Relaxed surfaces of SrLaAlGeO6 (F-43m)

Miller indices refer to the conventional cell with roughly a = 7.6 Å. A slab's termination, or an adsorbate's site, needn't be the most stable one. Unless it was free, the lattice is the bulk crystal's, which may come from another functional.

A (211) slab (7 Al, 7 Ge, 7 La, 42 O and 7 Sr atoms), relaxed in r2SCAN with the first 26 atoms held:
70
Lattice="5.3704 0 0 0 13.1548 0 0 0 26.4977" pbc="T T F"
La 0 1.096 11.699
O 2.685 1.1 11.693
Al 0 4.385 11.699
Sr 0 7.674 11.699
O 2.685 7.67 11.704
Ge 0 10.962 11.699
O 1.347 5.485 12.477
O 4.023 5.485 12.477
O 1.338 12.055 12.471
O 4.033 12.055 12.471
Al 2.685 0 13.249
Sr 2.685 3.289 13.249
Ge 2.685 6.577 13.249
O 0 9.87 13.243
La 2.685 9.866 13.249
O 0 3.285 13.254
O 1.338 1.1 14.027
O 4.033 1.1 14.027
O 1.347 7.67 14.021
O 4.023 7.67 14.021
Ge 0 2.192 14.799
La 0 5.481 14.799
O 2.685 5.485 14.794
Al 0 8.77 14.799
Sr 0 12.059 14.799
O 2.685 12.055 14.805
O 5.347 5.649 7.42
O 0.039 12.096 7.56
Sr 5.36 3.404 8.466
La 0.207 10.098 8.473
O 2.478 10.039 8.659
Al 0.011 0.102 8.797
O 2.699 3.542 8.75
Ge 0.012 6.665 8.756
O 4.033 1.113 9.305
O 1.324 1.152 9.314
O 1.443 7.54 9.299
O 4.099 7.757 9.26
Ge 2.69 2.238 10.048
Al 2.703 8.846 10.025
O 5.321 5.451 10.13
La 2.682 5.399 10.225
O 0.029 12.072 10.168
Sr 2.712 12.059 10.158
O 1.343 3.297 10.941
O 4.059 3.25 10.944
O 4.012 9.906 10.921
O 1.295 9.837 10.952
O 1.307 3.337 15.539
O 4.048 3.311 15.543
O 1.341 9.84 15.61
O 4.063 9.886 15.561
O 0.028 1.122 16.346
Sr 2.671 7.679 16.305
La 2.692 1.207 16.367
O 5.347 7.687 16.351
Ge 2.674 10.949 16.434
Al 2.682 4.296 16.479
O 1.347 5.512 17.221
O 4.025 5.487 17.225
O 1.29 11.965 17.216
O 4.001 12.085 17.178
O 2.675 2.992 17.744
Ge 5.362 6.494 17.741
Al 5.369 13.077 17.712
O 2.839 9.73 17.814
La 5.241 9.785 17.857
Sr 0.011 3.063 18.198
O 0.011 0.938 19.029
O 5.356 7.646 18.99

A (110) slab (4 Al, 4 Ge, 4 La, 24 O and 4 Sr atoms), relaxed in r2SCAN with the first 16 atoms held:
40
Lattice="5.3704 0 0 0 7.5949 0 0 0 26.3905" pbc="T T F"
Ge 2.685 0 11.853
Sr 0 1.899 11.853
O 2.685 1.892 11.853
Al 2.685 3.797 11.853
La 0 5.696 11.853
O 2.685 5.703 11.853
O 1.347 0 13.19
O 4.023 0 13.19
O 1.338 3.797 13.2
O 4.033 3.797 13.2
Al 0 0 14.538
O 0 1.906 14.538
La 2.685 1.899 14.538
Ge 0 3.797 14.538
O 0 5.689 14.538
Sr 2.685 5.696 14.538
O 1.537 3.717 8.03
O 3.742 0.123 8.108
Sr 2.691 5.709 8.998
La 2.698 1.857 9.058
O 0.007 5.702 9.127
O 0.033 1.889 9.154
Ge 0.227 3.801 9.225
Al 5.132 7.591 9.236
O 3.975 3.79 10.234
O 1.418 7.588 10.331
O 1.262 3.845 10.692
O 4.118 7.558 10.703
O 1.424 0.047 15.699
O 3.937 3.76 15.687
O 1.267 3.791 16.06
O 4.081 7.587 16.157
Ge 2.458 0.003 17.166
Al 2.924 3.793 17.154
O 2.653 5.686 17.237
O 2.678 1.904 17.264
La 5.358 5.655 17.332
Sr 5.364 1.911 17.392
O 4.313 3.92 18.283
O 1.148 7.514 18.36

A (211) slab (7 Al, 7 Ge, 7 La, 42 O and 7 Sr atoms), relaxed in r2SCAN with the first 30 atoms held:
70
Lattice="5.3704 0 0 0 13.1548 0 0 0 25.7254" pbc="T T F"
O 1.338 1.1 10.926
O 4.033 1.1 10.926
O 1.347 7.67 10.921
O 4.023 7.67 10.921
Ge 0 2.192 11.699
La 0 5.481 11.699
O 2.685 5.485 11.693
Al 0 8.77 11.699
Sr 0 12.059 11.699
O 2.685 12.055 11.704
O 1.338 3.285 12.471
O 4.033 3.285 12.471
O 1.347 9.87 12.477
O 4.023 9.87 12.477
O 0 1.1 13.243
La 2.685 1.096 13.249
Al 2.685 4.385 13.249
Sr 2.685 7.674 13.249
Ge 2.685 10.962 13.249
O 0 7.67 13.254
O 1.338 5.485 14.027
O 4.033 5.485 14.027
O 1.347 12.055 14.021
O 4.023 12.055 14.021
Al 0 0 14.799
Sr 0 3.289 14.799
O 2.685 3.285 14.805
Ge 0 6.577 14.799
La 0 9.866 14.799
O 2.685 9.87 14.794
O 0.762 3.292 7.598
O 4.608 3.292 7.598
O 1.201 9.968 7.82
O 4.169 9.968 7.82
Sr 0 7.782 8.412
La 0 1.162 8.594
O 2.685 1.222 8.666
O 2.685 7.693 8.666
Ge 0 10.946 8.721
Al 0 4.425 8.816
O 1.268 12.146 9.305
O 4.103 12.146 9.305
O 1.305 5.446 9.414
O 4.066 5.446 9.414
La 2.685 9.747 9.861
Al 2.685 0.012 10.013
Sr 2.685 3.262 10.014
Ge 2.685 6.578 10.055
O 0 3.24 10.175
O 0 9.883 10.213
O 1.302 1.119 15.626
O 4.069 1.119 15.626
O 1.308 7.659 15.596
O 4.063 7.659 15.596
La 2.685 5.619 16.277
Sr 2.685 12.008 16.273
Ge 2.685 2.163 16.424
O 0 5.536 16.512
Al 2.685 8.739 16.468
O 0 12.157 16.496
O 1.332 3.245 17.23
O 4.038 3.245 17.23
O 1.311 9.852 17.157
O 4.059 9.852 17.157
La 0 1.083 17.727
O 2.685 0.944 17.832
Al 0 4.269 17.762
O 2.685 7.379 17.759
Sr 0 7.692 17.872
Ge 0 10.874 17.941

A (210) slab (7 Al, 7 Ge, 7 La, 42 O and 7 Sr atoms), relaxed in r2SCAN with the first 30 atoms held:
70
Lattice="7.5949 0 0 -3.7975 8.4914 0 0 0 28.3679" pbc="T T F"
O 0 3.403 12.063
O 3.797 3.39 12.057
Sr -1.899 7.642 12.06
La 1.899 7.642 12.06
O 0 0.846 12.915
O 3.797 0.852 12.903
O -1.892 5.095 12.909
Ge 0 5.095 12.909
O 1.892 5.095 12.909
Al 3.797 5.095 12.909
La 1.899 2.547 13.758
Sr 5.696 2.547 13.758
O 0 6.787 13.755
O 3.797 6.799 13.761
Ge 0 0 14.607
O 1.892 0 14.607
Al 3.797 0 14.607
O 5.703 0 14.607
O 0 4.249 14.601
O 3.797 4.243 14.613
O 0 1.692 15.453
O 3.797 1.704 15.459
La -1.899 5.944 15.456
Sr 1.899 5.944 15.456
Al 0 3.397 16.305
O 1.906 3.397 16.305
Ge 3.797 3.397 16.305
O 5.689 3.397 16.305
O 0 7.639 16.311
O 3.797 7.645 16.299
O 3.758 8.181 7.656
Sr 5.736 1.091 8.74
O 3.777 5.263 8.666
La 1.703 0.818 8.843
Ge 3.469 6.945 8.89
O -1.558 6.836 9.036
O 1.632 6.876 9.025
O 0.075 2.424 9.435
O 3.784 2.528 9.515
Al 0.023 6.932 9.673
O 3.724 8.256 10.221
O 3.82 0.055 10.334
Sr 1.93 4.229 10.308
La 5.354 4.52 10.266
O 0.028 5.887 11.093
O 1.87 1.62 11.179
O 5.711 1.634 11.176
Ge 3.813 1.736 11.22
Al -0.041 1.812 11.247
O 3.772 5.873 11.247
O -0.058 5.138 17.027
La 5.586 0.732 17.154
Sr 1.949 0.767 17.206
O 3.799 5.061 17.281
O 3.823 2.396 17.884
Al 3.792 6.854 17.889
O -0.014 2.567 18.023
O -1.939 6.721 17.986
O 1.93 6.755 17.995
Ge -0.006 6.728 18.223
O 3.77 8.429 18.787
O 3.803 0.075 18.899
Sr -1.897 4.307 18.96
La 1.852 4.173 19.061
Ge -0.109 1.509 19.529
Al 4.017 1.783 19.597
O 0.075 5.625 19.628
O 5.793 1.792 19.847
O 3.641 3.384 20.222
O 1.288 2.077 20.299

A (100) slab (3 Al, 3 Ge, 3 La, 18 O and 3 Sr atoms), relaxed in r2SCAN with the first 10 atoms held:
30
Lattice="5.3704 0 0 0 5.3704 0 0 0 25.1405" pbc="T T F"
O 0 0 11.631
Sr 2.685 0 11.624
La 0 2.685 11.624
O 2.685 2.685 11.617
Ge 0 0 13.523
O 1.338 1.338 13.523
O 4.033 1.338 13.523
Al 2.685 2.685 13.523
O 1.338 4.033 13.523
O 4.033 4.033 13.523
O 0 0 7.755
O 2.685 2.685 7.775
Sr 0 2.685 7.892
La 2.685 0 8.015
Al 0 0 9.722
O 1.356 1.338 9.664
O 4.015 1.338 9.664
Ge 2.685 2.685 9.732
O 1.356 4.032 9.664
O 4.015 4.032 9.664
O 0 0 15.402
O 2.685 2.685 15.394
La 2.685 0 15.61
Sr 0 2.685 15.556
Ge 2.685 2.685 17.245
Al 0 0 17.264
O 1.373 1.334 17.303
O 3.998 1.334 17.303
O 1.373 4.037 17.303
O 3.998 4.037 17.303
